Relaxed surfaces of LaMg3 (Fm-3m)

Miller indices refer to the conventional cell with roughly a = 7.5 Å. A slab's termination, or an adsorbate's site, needn't be the most stable one. Unless it was free, the lattice is the bulk crystal's, which may come from another functional.

A (100) slab (3 La and 9 Mg atoms), relaxed in r2SCAN with the first 6 atoms held:
12
Lattice="5.3042 0 0 0 5.3042 0 0 0 25.0166" pbc="T T F"
La 0 0 6.464
Mg 2.652 2.652 6.715
Mg 2.652 0 8.406
Mg 0 2.652 8.406
Mg 0 0 10.321
La 2.652 2.652 10.321
Mg 2.652 0 12.148
Mg 0 2.652 12.148
La 0 0 13.998
Mg 2.652 2.652 14.023
Mg 2.652 0 16.034
Mg 0 2.652 16.034

A (100) slab with S added as an adsorbate (6 La, 18 Mg and 1 S atoms), relaxed in r2SCAN with the first 12 atoms held:
25
Lattice="5.3042 5.3042 0 -5.3042 5.3042 0 0 0 25.0166" pbc="T T F"
Mg 0 2.652 6.437
Mg -2.652 5.304 6.437
Mg 2.652 5.304 6.437
Mg 0 7.956 6.437
Mg -2.652 2.652 8.447
Mg 2.652 2.652 8.447
La 0 0 8.47
La 0 5.304 8.47
Mg 0 2.652 10.321
Mg -2.652 5.304 10.321
Mg 2.652 5.304 10.321
Mg 0 7.956 10.321
La -2.65 2.652 12.118
La 2.65 2.652 12.118
Mg 0 5.313 12.206
Mg 0 10.601 12.206
Mg 0 2.652 14.041
Mg 0 7.958 14.022
Mg -2.653 5.304 14.063
Mg 2.653 5.304 14.063
Mg -2.63 2.653 15.745
Mg 2.63 2.653 15.745
La 0 5.364 16.062
La 0 10.55 16.065
S 0 2.654 16.751
